Relaxed point defects in Zr2TaSi2 (Cmmm)

Each is one defect in a periodic cell, named by the atoms that it adds and removes. Nearby atoms may have rearranged, and its site needn't be the most stable one. Unless it was free, the lattice is the bulk crystal's, which may come from another functional.

One Zr vacancy (Si24Ta12Zr23), relaxed in r2SCAN:
59
Lattice="9.8155 0 0 0 9.9708 0 0 0 10.7281" pbc="T T T"
Si 3.627 0.029 0
Si 0.045 1.188 0
Zr 7.362 2.493 0
Si 4.863 3.798 0
Si 1.281 4.956 0
Si 8.58 4.987 0
Si 4.926 6.181 0
Zr 2.454 7.478 0
Zr 7.362 7.478 0
Si 9.798 8.776 0
Si 6.144 9.969 0
Zr 4.873 1.737 1.768
Zr 0.035 3.249 1.768
Ta 3.261 5.025 1.784
Ta 6.58 4.987 1.775
Zr 0.007 6.713 1.777
Zr 4.901 8.244 1.777
Ta 1.646 9.931 1.784
Ta 8.143 9.97 1.775
Si 3.643 0.006 3.567
Si 6.153 0.011 3.563
Si 0.003 1.194 3.562
Zr 2.454 2.493 3.596
Zr 7.362 2.493 3.56
Si 4.905 3.792 3.562
Si 1.265 4.98 3.567
Si 8.571 4.975 3.563
Si 4.908 6.185 3.574
Zr 2.454 7.478 3.573
Zr 7.362 7.478 3.568
Si 0 8.772 3.574
Ta 1.661 0.001 5.364
Ta 8.153 0.003 5.364
Zr 4.904 1.731 5.364
Zr 0.004 3.254 5.364
Ta 3.247 4.984 5.364
Ta 6.571 4.983 5.364
Zr 9.812 6.702 5.364
Zr 4.911 8.254 5.364
Zr 2.454 2.493 7.132
Si 3.643 0.006 7.161
Si 6.153 0.011 7.165
Si 0.003 1.194 7.166
Zr 7.362 2.493 7.168
Si 4.905 3.792 7.166
Si 1.265 4.98 7.161
Si 8.571 4.975 7.165
Si 4.908 6.185 7.154
Zr 2.454 7.478 7.156
Zr 7.362 7.478 7.16
Si 0 8.772 7.154
Ta 3.261 5.025 8.945
Ta 1.646 9.931 8.945
Zr 4.873 1.737 8.96
Zr 0.035 3.249 8.96
Ta 6.58 4.987 8.953
Zr 0.007 6.713 8.951
Zr 4.901 8.244 8.951
Ta 8.143 9.97 8.953

One Ta vacancy (Si24Ta11Zr24), relaxed in r2SCAN:
59
Lattice="9.8155 0 0 0 9.9708 0 0 0 10.7281" pbc="T T T"
Si 3.648 0 0.034
Si 0.004 1.177 0.023
Zr 2.46 2.49 0.001
Si 4.904 3.791 0.001
Si 4.904 6.18 0.001
Zr 2.46 7.481 0.001
Si 0.004 8.793 0.023
Ta 8.115 0 1.788
Zr 4.948 1.735 1.788
Zr 9.799 3.27 1.788
Ta 3.235 4.985 1.788
Ta 6.577 4.985 1.788
Zr 9.799 6.701 1.788
Zr 4.948 8.236 1.788
Si 3.648 0 3.542
Si 6.154 0 3.597
Si 0.004 1.177 3.553
Zr 2.46 2.49 3.575
Zr 7.361 2.491 3.577
Si 4.904 3.791 3.575
Si 1.251 4.985 3.581
Si 8.556 4.985 3.587
Si 4.904 6.18 3.575
Zr 2.46 7.481 3.575
Zr 7.361 7.48 3.577
Si 0.004 8.793 3.553
Ta 1.676 0 5.354
Ta 8.163 0 5.368
Zr 4.913 1.731 5.365
Zr 9.812 3.25 5.361
Ta 3.244 4.985 5.37
Ta 6.567 4.985 5.362
Zr 9.812 6.721 5.361
Zr 4.913 8.24 5.365
Si 3.662 0 7.152
Si 6.167 0 7.152
Si 0.006 1.193 7.152
Zr 2.456 2.496 7.152
Zr 7.365 2.495 7.152
Si 4.911 3.789 7.152
Si 1.249 4.985 7.152
Si 8.566 4.985 7.152
Si 4.911 6.182 7.152
Zr 2.456 7.475 7.152
Zr 7.365 7.476 7.152
Si 0.006 8.777 7.152
Ta 8.163 0 8.937
Zr 4.913 1.731 8.939
Zr 9.812 3.25 8.943
Ta 3.244 4.985 8.934
Ta 6.567 4.985 8.942
Zr 9.812 6.721 8.943
Zr 4.913 8.24 8.939
Ta 1.676 0 8.95
Si 6.154 0 10.707
Zr 7.361 2.491 10.727
Si 1.251 4.985 10.723
Si 8.556 4.985 10.717
Zr 7.361 7.48 10.727

One Si vacancy (Si23Ta12Zr24), relaxed in r2SCAN:
59
Lattice="9.8155 0 0 0 9.9708 0 0 0 10.7281" pbc="T T T"
Si 6.164 0 0
Si 0.006 1.189 0
Zr 2.456 2.436 0
Zr 7.368 2.504 0
Si 4.888 3.781 0
Si 1.281 4.985 0
Si 8.57 4.985 0
Si 4.888 6.19 0
Zr 2.456 7.535 0
Zr 7.368 7.467 0
Si 0.006 8.782 0
Ta 1.593 0 1.827
Ta 8.155 0 1.781
Zr 4.929 1.726 1.792
Zr 0.008 3.257 1.779
Ta 3.249 4.985 1.787
Ta 6.568 4.985 1.784
Zr 0.008 6.714 1.779
Zr 4.929 8.245 1.792
Si 3.649 0 3.532
Si 6.164 0 3.574
Si 9.811 1.197 3.582
Zr 2.453 2.485 3.567
Zr 7.36 2.492 3.57
Si 4.907 3.787 3.574
Si 1.261 4.985 3.575
Si 8.563 4.985 3.574
Si 4.907 6.184 3.574
Zr 2.453 7.485 3.567
Zr 7.36 7.479 3.57
Si 9.811 8.774 3.582
Ta 1.669 0 5.364
Ta 8.149 0 5.364
Zr 4.905 1.722 5.364
Zr 0.004 3.265 5.364
Ta 3.246 4.985 5.364
Ta 6.572 4.985 5.364
Zr 0.004 6.706 5.364
Zr 4.905 8.249 5.364
Si 9.811 1.197 7.146
Si 9.811 8.774 7.146
Si 3.649 0 7.197
Si 6.164 0 7.154
Zr 2.453 2.485 7.161
Zr 7.36 2.492 7.159
Si 4.907 3.787 7.154
Si 1.261 4.985 7.153
Si 8.563 4.985 7.154
Si 4.907 6.184 7.154
Zr 2.453 7.485 7.161
Zr 7.36 7.479 7.159
Ta 1.593 0 8.901
Ta 8.155 0 8.947
Zr 4.929 1.726 8.936
Zr 0.008 3.257 8.949
Ta 3.249 4.985 8.941
Ta 6.568 4.985 8.944
Zr 0.008 6.714 8.949
Zr 4.929 8.245 8.936
